Relaxed point defects in ScZnPO (R-3m)

Each is one defect in a periodic cell, named by the atoms that it adds and removes. Nearby atoms may have rearranged, and its site needn't be the most stable one. Unless it was free, the lattice is the bulk crystal's, which may come from another functional.

Sc in place of one O atom (O13P14Sc15Zn14, charge -3, atomic moments summing to 2.9 μB), loosely relaxed in r2SCAN:
56
Lattice="-9.3565 -3.2412 0 -7.4852 6.4824 0 -1.8713 -1.0804 -9.665" pbc="T T T"
Zn -7.529 0.013 -8.887
Zn -13.072 3.173 -8.853
Zn -11.254 -0.129 -8.758
Zn -14.98 0.026 -8.839
Zn -9.322 3.242 -8.803
Zn -9.344 -3.247 -8.696
Zn -3.762 0.028 -8.699
P -7.422 -2.145 -8.109
P -5.68 1.099 -8.068
P -13.091 1.043 -7.957
P -9.399 1.051 -8.038
P -16.829 1.074 -7.874
P -11.239 4.307 -7.89
P -11.224 -2.252 -7.769
Sc -13.139 -1.057 -6.071
Sc -5.768 -1.12 -6.113
Sc -9.348 -0.996 -6.096
Sc -14.871 2.122 -6.079
Sc -11.268 2.067 -6.125
Sc -7.408 2.178 -6.106
Sc -9.35 5.044 -6.092
O -7.522 0.041 -5.678
O -4.336 0.261 -5.656
O -9.374 2.887 -5.716
O -13.041 3.214 -5.683
O -8.684 -2.866 -5.647
O -11.255 -0.051 -5.637
O -5.599 3.235 -5.65
O -5.887 -1.183 -4.025
O -13.177 -0.939 -4
O -9.355 -0.909 -4.007
O -11.299 1.968 -4.05
O -14.678 2.129 -3.997
O -7.411 2.06 -4.03
Sc -4.263 0.19 -3.663
Sc -9.381 2.812 -3.656
Sc -8.784 -2.989 -3.647
Sc -11.295 -0.112 -3.557
Sc -7.544 0.028 -3.568
Sc -12.909 3.248 -3.601
Sc -5.722 3.34 -3.573
Sc -9.285 5.495 -3.237
P -11.123 4.376 -1.808
P -1.882 1.076 -1.65
P -5.703 1.181 -1.694
P -7.524 4.386 -1.699
P -9.405 0.996 -1.593
P -13.093 1.139 -1.617
P -7.411 -2.109 -1.526
Zn -5.486 -1.01 -0.898
Zn -11.211 2.248 -0.894
Zn -7.592 2.226 -0.858
Zn -3.753 2.187 -0.882
Zn -14.999 2.173 -0.85
Zn -9.369 -1.167 -0.748
Zn -9.349 5.445 -0.576

Sc in place of one O atom (O13P14Sc15Zn14, charge +2, atomic moments summing to 0.8 μB), loosely relaxed in r2SCAN:
56
Lattice="-9.3565 -3.2412 0 -7.4852 6.4824 0 -1.8713 -1.0804 -9.665" pbc="T T T"
Zn -14.986 -0.123 -8.882
Zn -9.422 3.271 -8.917
Zn -9.375 -3.251 -8.839
Zn -3.785 -0.058 -8.829
Zn -11.29 0.035 -8.774
Zn -7.567 -0.005 -8.689
Zn -13.264 3.275 -8.713
P -16.85 1.024 -8.12
P -11.288 -2.168 -8.027
P -13.222 1.093 -7.984
P -5.602 1.004 -7.885
P -9.438 1.182 -7.915
P -11.309 4.279 -7.946
P -7.643 -2.181 -7.788
Sc -9.261 5.369 -6.528
Sc -11.496 2.015 -6.261
Sc -5.949 -1.174 -6.204
Sc -13.223 -0.919 -6.2
Sc -9.406 -0.876 -6.176
Sc -15.033 2.182 -6.076
Sc -7.5 2.29 -6.056
O -11.364 -0.102 -5.717
O -7.63 0.141 -5.698
O -13.086 3.25 -5.651
O -5.736 3.32 -5.639
O -17.015 2.86 -5.316
O -9.033 3.69 -5.251
O -2.958 -0.222 -5.055
O -5.714 -0.889 -4.192
O -11.234 1.929 -4.19
O -9.384 -0.913 -4.095
O -3.943 2.239 -4.116
O -7.393 2.04 -3.98
O -14.766 2.159 -4.012
Sc -9.088 5.408 -3.775
Sc -11.358 -0.137 -3.644
Sc -7.5 0.007 -3.615
Sc -12.994 3.214 -3.64
Sc -5.675 3.334 -3.553
Sc -8.75 -2.855 -3.519
Sc -4.186 0.245 -3.517
Sc -9.425 2.62 -3.522
P -10.979 4.359 -2.377
P -1.788 0.943 -1.859
P -7.533 4.344 -1.795
P -13.016 1.08 -1.668
P -7.249 -2.073 -1.59
P -9.44 1.032 -1.532
P -5.58 1.056 -1.469
Zn -14.963 2.154 -0.978
Zn -11.265 2.451 -0.951
Zn -9.327 -1.178 -0.866
Zn -5.222 -1.2 -0.888
Zn -3.609 2.125 -0.907
Zn -7.528 2.177 -0.893
Zn -9.523 5.317 -0.776

Sc in place of one O atom (O13P14Sc15Zn14, charge +4, atomic moments summing to 0.8 μB), loosely relaxed in r2SCAN:
56
Lattice="-9.3565 -3.2412 0 -7.4852 6.4824 0 -1.8713 -1.0804 -9.665" pbc="T T T"
Zn -14.94 -0.093 -8.89
Zn -3.738 -0.013 -8.867
Zn -9.376 3.279 -8.864
Zn -9.347 -3.257 -8.812
Zn -11.224 0.031 -8.8
Zn -13.162 3.237 -8.819
Zn -7.519 0.045 -8.696
P -16.803 1.026 -8.092
P -11.242 -2.151 -8.029
P -13.142 1.088 -8.033
P -11.278 4.309 -8.029
P -7.534 -2.167 -7.923
P -5.549 1.03 -7.908
P -9.387 1.191 -7.906
Sc -9.293 5.353 -6.546
Sc -5.796 -1.153 -6.177
Sc -9.408 -0.926 -6.179
Sc -11.381 2.098 -6.194
Sc -7.377 2.183 -6.154
Sc -13.088 -1.047 -6.132
Sc -14.953 2.123 -6.124
O -11.303 -0.101 -5.674
O -7.542 0.024 -5.726
O -15.003 0.087 -5.673
O -13.045 3.257 -5.673
O -9.305 3.715 -5.278
O -17.157 2.877 -5.221
O -3.226 -0.21 -5.134
O -9.299 -1.005 -4.111
O -5.753 -0.99 -4.116
O -11.26 1.978 -4.137
O -7.409 2.061 -4.095
O -3.928 2.234 -4.08
O -14.795 2.254 -4.07
Sc -9.329 5.34 -3.809
Sc -11.312 -0.095 -3.594
Sc -7.526 0.035 -3.633
Sc -12.972 3.219 -3.611
Sc -5.663 3.353 -3.6
Sc -9.38 2.649 -3.498
Sc -8.824 -2.934 -3.439
Sc -4.28 0.286 -3.433
P -1.84 0.957 -1.917
P -11.144 4.399 -1.935
P -7.562 4.4 -1.913
P -13.069 1.043 -1.698
P -7.32 -2.132 -1.594
P -9.375 0.973 -1.57
P -5.697 1.184 -1.489
Zn -11.238 2.236 -0.955
Zn -9.347 -1.2 -0.884
Zn -14.979 2.111 -0.928
Zn -3.653 2.113 -0.925
Zn -7.592 2.28 -0.866
Zn -5.479 -1.021 -0.821
Zn -9.374 5.387 -0.779

Sc in place of one O atom (O13P14Sc15Zn14, charge -2, atomic moments summing to 0.8 μB), loosely relaxed in r2SCAN:
56
Lattice="-9.3565 -3.2412 0 -7.4852 6.4824 0 -1.8713 -1.0804 -9.665" pbc="T T T"
Zn -7.507 -0.013 -8.907
Zn -14.945 0.068 -8.927
Zn -11.217 -0.111 -8.776
Zn -9.369 -3.268 -8.742
Zn -13.03 3.233 -8.683
Zn -9.328 3.241 -8.749
Zn -3.775 0.042 -8.619
P -5.686 1.149 -8.173
P -9.373 1.051 -8.056
P -7.465 -2.155 -8.034
P -13.058 1.049 -7.985
P -16.8 1.05 -7.972
P -11.234 -2.219 -7.789
P -11.165 4.366 -7.735
Sc -9.404 -1.104 -6.114
Sc -5.762 -1.131 -6.114
Sc -13.095 -0.971 -6.12
Sc -14.839 2.149 -6.13
Sc -11.14 2.137 -6.111
Sc -7.336 2.061 -6.138
Sc -9.025 5.23 -5.957
O -9.064 -3.217 -5.685
O -11.197 0.009 -5.654
O -7.575 -0.039 -5.689
O -15.008 0.087 -5.672
O -4.653 0.499 -5.681
O -9.19 2.972 -5.689
O -13.029 3.177 -5.67
O -11.196 2.015 -4.056
O -7.318 2.031 -4.061
O -5.861 -1.192 -4.03
O -9.324 -1.032 -4.04
O -13.182 -0.849 -4.037
O -14.761 2.177 -4.043
Sc -4.254 0.292 -3.799
Sc -9.272 2.802 -3.655
Sc -8.931 -3.089 -3.646
Sc -11.255 -0.129 -3.59
Sc -7.543 -0.032 -3.576
Sc -12.879 3.255 -3.614
Sc -5.669 3.36 -3.597
Sc -9.5 5.501 -3.055
P -13.09 1.147 -1.717
P -5.706 1.122 -1.717
P -7.597 4.386 -1.727
P -7.468 -2.141 -1.566
P -9.393 0.965 -1.639
P -1.881 1.047 -1.576
P -11.161 4.343 -1.592
Zn -5.57 -1.049 -0.881
Zn -15.019 2.135 -0.894
Zn -11.196 2.168 -0.854
Zn -7.577 2.211 -0.887
Zn -3.792 2.202 -0.949
Zn -9.372 -1.153 -0.714
Zn -9.322 5.449 -0.41

Sc in place of one O atom (O13P14Sc15Zn14, charge -4, atomic moments summing to 2.3 μB), loosely relaxed in r2SCAN:
56
Lattice="-9.3565 -3.2412 0 -7.4852 6.4824 0 -1.8713 -1.0804 -9.665" pbc="T T T"
Zn -7.527 0.013 -8.91
Zn -13.062 3.143 -8.875
Zn -14.993 0.041 -8.829
Zn -9.328 3.242 -8.767
Zn -9.341 -3.241 -8.694
Zn -11.261 -0.149 -8.747
Zn -3.751 0.043 -8.703
P -7.406 -2.15 -8.162
P -5.684 1.106 -8.095
P -9.396 1.039 -8.035
P -13.092 1.025 -7.942
P -11.26 4.316 -7.894
P -16.839 1.091 -7.846
P -11.213 -2.262 -7.734
Sc -13.094 -1.099 -6.058
Sc -5.814 -1.143 -6.109
Sc -9.373 -0.989 -6.084
Sc -14.869 2.097 -6.066
Sc -11.285 2.063 -6.113
Sc -7.423 2.202 -6.102
Sc -9.405 5.101 -6.067
O -7.517 0.072 -5.684
O -4.389 0.239 -5.675
O -9.404 2.897 -5.715
O -13.039 3.199 -5.681
O -8.506 -2.766 -5.647
O -11.255 -0.018 -5.648
O -5.605 3.212 -5.648
O -5.897 -1.201 -4.022
O -13.21 -0.925 -3.995
O -9.319 -0.857 -3.998
O -11.323 1.952 -4.043
O -14.687 2.117 -3.983
O -7.439 2.082 -4.025
Sc -8.797 -2.941 -3.683
Sc -4.205 0.185 -3.688
Sc -9.417 2.797 -3.657
Sc -11.294 -0.179 -3.567
Sc -7.512 0.049 -3.575
Sc -12.924 3.237 -3.594
Sc -5.739 3.338 -3.577
Sc -9.25 5.478 -3.217
P -11.111 4.366 -1.844
P -1.884 1.065 -1.69
P -5.692 1.178 -1.721
P -7.513 4.369 -1.651
P -9.405 0.984 -1.582
P -13.085 1.151 -1.606
P -7.427 -2.113 -1.525
Zn -5.479 -1.022 -0.934
Zn -3.744 2.19 -0.898
Zn -11.196 2.251 -0.898
Zn -14.992 2.176 -0.827
Zn -7.586 2.202 -0.85
Zn -9.391 -1.181 -0.742
Zn -9.353 5.454 -0.572

Sc in place of one P atom (O14P13Sc15Zn14, charge +2), loosely relaxed in r2SCAN:
56
Lattice="-9.3565 -3.2412 0 -7.4852 6.4824 0 -1.8713 -1.0804 -9.665" pbc="T T T"
Zn -3.841 0.011 -9.14
Zn -9.417 3.122 -9.132
Zn -9.327 -3.27 -8.788
Zn -11.316 -0.132 -8.785
Zn -15.048 -0.006 -8.79
Zn -7.579 0.053 -8.827
Zn -12.734 3.488 -8.428
P -7.451 -2.15 -8.038
P -5.588 0.983 -7.969
P -13.151 1.148 -8.005
P -9.505 1.121 -7.967
P -11.356 -2.377 -7.911
P -7.728 4.26 -7.928
Sc -10.629 4.673 -7.23
Sc -13.156 -0.989 -6.201
Sc -7.415 2.113 -6.197
Sc -9.321 -0.968 -6.059
Sc -5.842 -1.143 -6.018
Sc -11.365 1.988 -6.027
Sc -14.848 2.176 -6.039
Sc -8.792 5.702 -5.905
O -3.779 -0.556 -5.727
O -5.637 3.253 -5.677
O -9.796 3.477 -5.738
O -11.288 -0.082 -5.619
O -7.55 0.047 -5.628
O -9.002 -3.036 -5.505
O -13.104 3.22 -5.547
O -3.838 1.989 -4.177
O -7.627 2.244 -4.173
O -9.367 -0.96 -4.001
O -5.766 -1.045 -3.998
O -11.26 2.044 -4
O -14.887 2.077 -3.986
O -9.144 5.511 -3.996
Sc -3.8 -0.121 -3.665
Sc -9.467 3.317 -3.661
Sc -5.655 3.197 -3.598
Sc -11.247 -0.067 -3.528
Sc -7.558 0.086 -3.521
Sc -13.071 3.207 -3.466
Sc -9.202 -3.18 -3.377
P -1.892 1.052 -1.8
P -7.506 4.293 -1.798
P -11.158 4.366 -1.821
P -5.632 1.069 -1.715
P -7.446 -2.142 -1.61
P -13.087 1.1 -1.627
P -9.425 1.076 -1.628
Zn -7.514 2.103 -0.957
Zn -3.779 2.175 -0.976
Zn -9.371 -1.092 -0.92
Zn -15.002 2.141 -0.934
Zn -5.485 -1.095 -0.828
Zn -11.239 2.29 -0.832
Zn -9.349 5.396 -0.725

Sc in place of one P atom (O14P13Sc15Zn14, charge +4), loosely relaxed in r2SCAN:
56
Lattice="-9.3565 -3.2412 0 -7.4852 6.4824 0 -1.8713 -1.0804 -9.665" pbc="T T T"
Zn -3.792 -0.158 -8.961
Zn -12.977 3.346 -8.962
Zn -9.463 3.269 -8.983
Zn -9.292 -3.234 -8.83
Zn -11.265 -0.095 -8.824
Zn -14.962 -0.006 -8.84
Zn -7.556 0.086 -8.845
P -11.302 -2.313 -7.955
P -7.393 -2.105 -8
P -5.564 1.01 -7.959
P -13.07 1.176 -7.989
P -9.472 1.157 -7.964
P -7.589 4.288 -7.968
Sc -11.189 4.358 -6.829
Sc -13.163 -1.081 -6.189
Sc -14.926 2.103 -6.184
Sc -7.472 2.217 -6.17
Sc -9.358 -1.072 -6.04
Sc -6.008 -0.846 -6.031
Sc -11.233 1.72 -6.03
Sc -8.917 5.637 -6.008
O -3.757 -0.444 -5.751
O -12.661 3.485 -5.806
O -9.728 3.491 -5.764
O -5.628 3.24 -5.707
O -9.097 -3.145 -5.558
O -11.266 -0.225 -5.578
O -7.676 0.145 -5.57
O -3.858 1.983 -4.152
O -14.67 2.145 -4.174
O -7.605 2.366 -4.15
O -9.369 -1.066 -3.978
O -5.785 -1.005 -4.034
O -11.223 1.996 -4.033
O -9.194 5.526 -4.037
Sc -3.782 -0.068 -3.63
Sc -5.603 3.236 -3.627
Sc -12.995 3.254 -3.645
Sc -9.398 3.333 -3.622
Sc -11.243 -0.104 -3.457
Sc -9.272 -3.163 -3.431
Sc -7.584 0.056 -3.445
P -11.204 4.346 -1.791
P -7.449 -2.161 -1.655
P -1.889 1.034 -1.705
P -13.1 1.065 -1.668
P -5.64 1.128 -1.701
P -7.492 4.331 -1.736
P -9.383 1.054 -1.645
Zn -11.241 2.193 -0.951
Zn -9.359 -1.122 -0.866
Zn -5.582 -1.031 -0.929
Zn -14.966 2.149 -0.924
Zn -7.524 2.169 -0.906
Zn -3.748 2.155 -0.907
Zn -9.347 5.38 -0.812

Sc in place of one P atom (O14P13Sc15Zn14, charge -2, atomic moments summing to 1.6 μB), loosely relaxed in r2SCAN:
56
Lattice="-9.3565 -3.2412 0 -7.4852 6.4824 0 -1.8713 -1.0804 -9.665" pbc="T T T"
Zn -13.108 3.275 -9.296
Zn -3.378 -0.363 -8.835
Zn -14.811 -0.059 -8.761
Zn -11.097 0.068 -8.781
Zn -7.529 0.176 -8.752
Zn -9.474 3.746 -8.757
Zn -9.183 -3.243 -8.723
P -7.249 -2.036 -8.052
P -5.365 0.911 -8.076
P -12.978 1.268 -8.105
P -11.123 -2.114 -7.99
P -9.362 1.451 -7.975
P -16.702 1.043 -7.848
Sc -11.712 4.088 -7.259
Sc -7.111 2.096 -6.182
Sc -13.172 -1.284 -6.056
Sc -9.38 -1.119 -6.067
Sc -14.886 2.205 -6.12
Sc -9.216 5.497 -6.141
Sc -11.29 1.764 -5.979
Sc -5.904 -0.714 -5.935
O -10.097 3.544 -5.752
O -9.181 -3.154 -5.657
O -3.772 -0.302 -5.688
O -14.753 0.098 -5.673
O -7.769 0.121 -5.659
O -13.015 3.198 -5.656
O -11.242 -0.277 -5.588
O -7.65 2.407 -4.223
O -14.934 2.143 -4.05
O -9.066 5.367 -4.133
O -9.328 -1.092 -3.973
O -5.939 -1.145 -3.971
O -11.272 1.892 -3.972
O -3.692 2.074 -3.987
Sc -9.491 3.356 -3.79
Sc -4.081 0.032 -3.609
Sc -7.565 0.189 -3.578
Sc -13.127 3.176 -3.6
Sc -5.611 3.161 -3.627
Sc -9.273 -3.271 -3.549
Sc -11.217 -0.189 -3.485
P -11.295 4.34 -2.028
P -1.826 0.975 -1.696
P -9.31 1.1 -1.67
P -5.676 1.184 -1.698
P -7.454 4.402 -1.669
P -7.468 -2.217 -1.557
P -13.118 1.024 -1.632
Zn -5.633 -0.993 -0.974
Zn -11.228 2.177 -1.04
Zn -9.358 -1.067 -0.858
Zn -3.663 2.071 -0.881
Zn -7.515 2.304 -0.795
Zn -9.413 5.311 -0.788
Zn -14.932 2.11 -0.71

Sc in place of one P atom (O14P13Sc15Zn14, charge -4), loosely relaxed in r2SCAN:
56
Lattice="-9.3565 -3.2412 0 -7.4852 6.4824 0 -1.8713 -1.0804 -9.665" pbc="T T T"
Zn -13.183 3.426 -9.337
Zn -9.333 3.802 -8.877
Zn -9.338 -3.196 -8.763
Zn -11.169 -0.014 -8.778
Zn -14.802 0.081 -8.753
Zn -7.571 0.252 -8.706
Zn -3.697 -0.625 -8.317
P -7.425 -2.02 -8.169
P -5.435 1.059 -8.055
P -11.325 -2.193 -8.044
P -12.949 1.315 -8.023
P -9.505 1.442 -7.92
P -16.703 1.106 -7.837
Sc -11.479 3.534 -7.419
Sc -7.169 2.024 -6.212
Sc -14.831 2.19 -6.174
Sc -9.287 -1.132 -6.094
Sc -9.305 5.45 -6.109
Sc -13.229 -1.174 -5.994
Sc -5.557 -0.77 -6.005
Sc -11.32 1.499 -5.888
O -12.921 3.391 -5.772
O -10.151 3.511 -5.772
O -9.172 -3.121 -5.694
O -7.563 -0.014 -5.747
O -14.944 0.127 -5.695
O -11.203 -0.445 -5.511
O -3.581 0.04 -5.395
O -7.68 2.283 -4.21
O -8.788 5.103 -4.199
O -14.848 2.211 -4.102
O -9.216 -1.069 -4.006
O -5.812 -1.1 -3.987
O -13.169 -0.871 -3.927
O -11.354 1.862 -3.946
Sc -9.502 3.24 -3.839
Sc -7.485 0.136 -3.655
Sc -13.06 3.234 -3.692
Sc -9.214 -3.269 -3.619
Sc -5.73 3.204 -3.637
Sc -4.132 0.286 -3.466
Sc -11.206 -0.217 -3.417
P -11.26 4.392 -2.079
P -1.91 0.913 -1.917
P -9.317 1.028 -1.662
P -7.424 4.395 -1.688
P -7.547 -2.194 -1.624
P -5.705 1.264 -1.61
P -13.032 1.053 -1.535
Zn -5.699 -0.984 -1.063
Zn -11.149 2.271 -1.046
Zn -9.527 -1.189 -0.816
Zn -14.878 2.144 -0.785
Zn -3.606 2.075 -0.821
Zn -7.602 2.321 -0.758
Zn -9.353 5.398 -0.738

Sc in place of one P atom (O14P13Sc15Zn14, charge +3, atomic moments summing to 0.8 μB), loosely relaxed in r2SCAN:
56
Lattice="-9.3565 -3.2412 0 -7.4852 6.4824 0 -1.8713 -1.0804 -9.665" pbc="T T T"
Zn -9.442 3.16 -9.085
Zn -3.871 -0.046 -9.021
Zn -9.306 -3.261 -8.841
Zn -11.339 -0.145 -8.777
Zn -15.029 0.01 -8.828
Zn -7.592 0.013 -8.833
Zn -12.88 3.386 -8.832
P -11.323 -2.398 -7.952
P -7.415 -2.173 -7.982
P -5.632 1.022 -7.985
P -9.507 1.1 -8
P -13.126 1.164 -7.959
P -7.694 4.281 -7.993
Sc -10.898 4.528 -7.079
Sc -13.143 -1.193 -6.171
Sc -15.012 1.977 -6.207
Sc -11.23 1.824 -6.063
Sc -7.611 2.199 -6.124
Sc -9.343 -1.086 -6.022
Sc -5.896 -0.887 -6.049
Sc -8.907 5.636 -5.851
O -12.391 3.654 -5.848
O -3.742 -0.237 -5.748
O -5.747 3.139 -5.705
O -9.56 3.43 -5.735
O -11.278 -0.191 -5.617
O -7.655 0.079 -5.599
O -9.053 -3.164 -5.415
O -14.333 1.984 -4.336
O -3.838 2.046 -4.119
O -7.652 2.223 -4.085
O -9.42 -1.004 -3.967
O -5.758 -0.995 -4.046
O -11.181 2.018 -4.047
O -9.296 5.546 -3.933
Sc -5.543 3.226 -3.655
Sc -12.899 3.295 -3.742
Sc -3.803 -0.053 -3.608
Sc -9.41 3.283 -3.597
Sc -11.291 -0.052 -3.507
Sc -7.589 0.08 -3.485
Sc -9.426 -3.042 -3.308
P -11.202 4.348 -1.776
P -7.502 4.337 -1.804
P -7.463 -2.153 -1.705
P -13.1 1.098 -1.654
P -5.656 1.086 -1.698
P -1.945 1.09 -1.698
P -9.441 1.05 -1.603
Zn -7.549 2.146 -0.972
Zn -14.983 2.163 -0.968
Zn -5.573 -1.08 -0.888
Zn -11.264 2.233 -0.857
Zn -3.833 2.203 -0.889
Zn -9.354 -1.123 -0.839
Zn -9.352 5.41 -0.795

Sc in place of one P atom (O14P13Sc15Zn14, charge +1, atomic moments summing to 0.7 μB), relaxed in r2SCAN:
56
Lattice="-9.3565 -3.2412 0 -7.4852 6.4824 0 -1.8713 -1.0804 -9.665" pbc="T T T"
Zn -3.907 -0.049 -9.125
Zn -9.435 3.11 -9.112
Zn -9.327 -3.293 -8.779
Zn -11.335 -0.117 -8.779
Zn -15.076 0.044 -8.777
Zn -7.583 0.038 -8.821
Zn -12.695 3.533 -8.385
P -11.373 -2.379 -7.988
P -7.454 -2.164 -8.044
P -5.611 1.035 -8.025
P -9.503 1.105 -7.953
P -13.157 1.163 -8.014
P -7.766 4.267 -7.856
Sc -10.567 4.684 -7.267
Sc -13.124 -1.115 -6.163
Sc -7.321 2.08 -6.222
Sc -9.302 -0.956 -6.062
Sc -5.784 -1.129 -6.049
Sc -11.409 2 -6.039
Sc -14.883 2.163 -6.046
Sc -1.378 -0.657 -5.889
O -3.714 -0.343 -5.741
O -5.599 3.215 -5.675
O -9.946 3.513 -5.709
O -11.288 -0.112 -5.639
O -7.506 0.03 -5.643
O -9.009 -3.009 -5.492
O -13.143 3.21 -5.548
O -7.644 2.235 -4.195
O -3.82 2.031 -4.119
O -5.716 -1.054 -4.012
O -9.349 -0.92 -4.005
O -11.303 2.015 -4.001
O -14.915 2.06 -3.989
O -9.117 5.458 -3.983
Sc -9.48 3.305 -3.689
Sc -11.248 -0.075 -3.552
Sc -3.797 -0.103 -3.649
Sc -5.643 3.188 -3.602
Sc -7.546 0.09 -3.546
Sc -13.079 3.205 -3.481
Sc -9.19 -3.231 -3.371
P -1.886 1.031 -1.808
P -7.485 4.266 -1.788
P -11.151 4.357 -1.837
P -5.63 1.052 -1.714
P -7.441 -2.151 -1.611
P -13.083 1.118 -1.612
P -9.427 1.078 -1.639
Zn -3.767 2.177 -0.993
Zn -9.381 -1.094 -0.908
Zn -15.01 2.134 -0.898
Zn -7.517 2.086 -0.935
Zn -5.474 -1.113 -0.823
Zn -11.225 2.299 -0.815
Zn -9.341 5.363 -0.727

Sc in place of one P atom (O14P13Sc15Zn14, charge -3, atomic moments summing to 0.7 μB), loosely relaxed in r2SCAN:
56
Lattice="-9.3565 -3.2412 0 -7.4852 6.4824 0 -1.8713 -1.0804 -9.665" pbc="T T T"
Zn -13.18 3.466 -9.303
Zn -9.343 3.793 -8.866
Zn -9.347 -3.195 -8.765
Zn -11.165 -0.009 -8.785
Zn -14.809 0.068 -8.772
Zn -7.572 0.255 -8.708
Zn -3.715 -0.646 -8.346
P -7.444 -2.007 -8.15
P -5.437 1.054 -8.067
P -12.962 1.337 -8.088
P -11.336 -2.192 -8.042
P -9.495 1.448 -7.917
P -16.699 1.106 -7.84
Sc -11.469 3.522 -7.37
Sc -7.126 2.049 -6.202
Sc -14.867 2.228 -6.172
Sc -9.296 -1.134 -6.104
Sc -9.302 5.451 -6.12
Sc -13.214 -1.226 -5.997
Sc -5.593 -0.768 -6.019
Sc -11.323 1.521 -5.889
O -12.937 3.334 -5.754
O -9.163 -3.119 -5.69
O -7.584 0.007 -5.744
O -14.871 0.14 -5.701
O -10.129 3.507 -5.74
O -11.216 -0.43 -5.53
O -3.597 0.005 -5.415
O -7.673 2.297 -4.228
O -8.806 5.139 -4.194
O -14.854 2.209 -4.102
O -9.235 -1.061 -4.014
O -5.817 -1.112 -3.999
O -13.153 -0.912 -3.933
O -11.331 1.868 -3.943
Sc -9.471 3.281 -3.803
Sc -7.49 0.137 -3.655
Sc -13.072 3.236 -3.67
Sc -9.219 -3.254 -3.604
Sc -5.686 3.22 -3.636
Sc -4.125 0.255 -3.468
Sc -11.209 -0.216 -3.418
P -11.267 4.388 -2.044
P -1.903 0.915 -1.89
P -9.313 1.036 -1.661
P -7.418 4.383 -1.683
P -7.541 -2.195 -1.622
P -13.053 1.044 -1.567
P -5.7 1.253 -1.624
Zn -11.171 2.253 -1.059
Zn -5.705 -0.98 -1.042
Zn -9.515 -1.18 -0.816
Zn -14.88 2.144 -0.777
Zn -3.614 2.074 -0.831
Zn -7.586 2.307 -0.763
Zn -9.352 5.369 -0.768

Zn in place of one O atom (O13P14Sc14Zn15, charge -2), relaxed in r2SCAN:
56
Lattice="-9.3565 -3.2412 0 -7.4852 6.4824 0 -1.8713 -1.0804 -9.665" pbc="T T T"
Zn -14.974 0.017 -8.85
Zn -7.506 0 -8.873
Zn -9.35 -3.251 -8.754
Zn -11.239 -0.101 -8.776
Zn -3.761 -0.01 -8.827
Zn -13.062 3.164 -8.839
Zn -9.328 3.218 -8.803
P -7.434 -2.163 -8.088
P -5.645 1.09 -8.119
P -9.374 1.038 -7.988
P -11.22 4.321 -7.953
P -13.088 1.027 -7.939
P -16.827 1.073 -7.914
P -11.247 -2.241 -7.849
Sc -9.294 5.254 -6.155
Sc -13.064 -1.071 -6.121
Sc -9.381 -1.062 -6.124
Sc -5.752 -1.105 -6.138
Sc -14.86 2.121 -6.112
Sc -11.213 2.128 -6.12
Sc -7.457 2.16 -6.104
O -8.875 -3.035 -5.671
O -11.228 0.015 -5.651
O -7.502 0.052 -5.667
O -4.302 0.236 -5.682
O -13.034 3.21 -5.657
O -9.347 3.073 -5.649
O -5.671 3.25 -5.64
O -5.824 -1.184 -4.044
O -13.171 -0.922 -4.046
O -9.304 -0.945 -4.039
O -14.792 2.122 -4.026
O -11.242 2.068 -4.047
O -7.477 2.136 -4.026
Sc -8.945 -3.013 -3.659
Zn -1.91 -0.814 -3.664
Sc -4.214 0.225 -3.7
Sc -11.26 -0.081 -3.588
Sc -7.518 0.049 -3.581
Sc -9.386 3.006 -3.571
Sc -13.004 3.215 -3.585
Sc -5.659 3.292 -3.575
P -1.857 0.984 -1.846
P -13.075 1.084 -1.669
P -5.682 1.126 -1.712
P -11.146 4.296 -1.734
P -7.488 4.312 -1.657
P -7.423 -2.159 -1.584
P -9.388 0.991 -1.618
Zn -5.506 -1.054 -0.914
Zn -14.97 2.134 -0.863
Zn -3.708 2.123 -0.94
Zn -9.394 -1.191 -0.834
Zn -11.222 2.177 -0.834
Zn -7.55 2.167 -0.823
Zn -9.329 5.398 -0.796

Zn in place of one O atom (O13P14Sc14Zn15, charge -1, atomic moments summing to 0.6 μB), loosely relaxed in r2SCAN:
56
Lattice="-9.3565 -3.2412 0 -7.4852 6.4824 0 -1.8713 -1.0804 -9.665" pbc="T T T"
Zn -14.916 0.023 -8.915
Zn -7.518 -0.016 -8.851
Zn -9.374 -3.256 -8.77
Zn -11.214 -0.108 -8.769
Zn -3.761 0.01 -8.782
Zn -13.037 3.233 -8.823
Zn -9.309 3.237 -8.793
P -5.654 1.111 -8.142
P -7.458 -2.179 -8.033
P -16.773 1.05 -7.978
P -13.058 1.07 -8.013
P -9.371 1.059 -7.99
P -11.183 4.344 -7.908
P -11.252 -2.235 -7.817
Sc -9.385 -1.09 -6.128
Sc -5.753 -1.095 -6.144
Sc -13.133 -1 -6.137
Sc -11.166 2.141 -6.139
Sc -7.406 2.105 -6.128
Sc -14.864 2.154 -6.135
Sc -9.026 5.243 -6.097
O -11.216 0.004 -5.652
O -7.554 -0.001 -5.674
O -4.447 0.371 -5.665
O -13.025 3.192 -5.671
O -5.654 3.315 -5.652
O -9.154 -3.261 -5.631
O -9.242 3.105 -5.64
O -5.836 -1.198 -4.058
O -9.335 -1.061 -4.059
O -13.148 -0.896 -4.056
O -11.196 2.082 -4.072
O -7.388 2.094 -4.046
O -14.819 2.176 -4.044
Sc -4.303 0.288 -3.703
Sc -9.039 -3.126 -3.569
Sc -11.253 -0.039 -3.593
Sc -7.551 -0.016 -3.573
Sc -9.287 2.906 -3.578
Sc -12.999 3.212 -3.61
Sc -5.631 3.317 -3.572
Zn -9.588 5.536 -3.525
P -1.87 1.012 -1.794
P -11.123 4.367 -1.799
P -13.053 1.109 -1.722
P -5.705 1.122 -1.674
P -7.491 4.337 -1.688
P -7.437 -2.157 -1.585
P -9.365 0.98 -1.635
Zn -3.737 2.149 -0.951
Zn -5.511 -1.066 -0.912
Zn -14.952 2.121 -0.877
Zn -11.182 2.221 -0.906
Zn -9.392 -1.184 -0.813
Zn -7.559 2.198 -0.828
Zn -9.305 5.428 -0.723
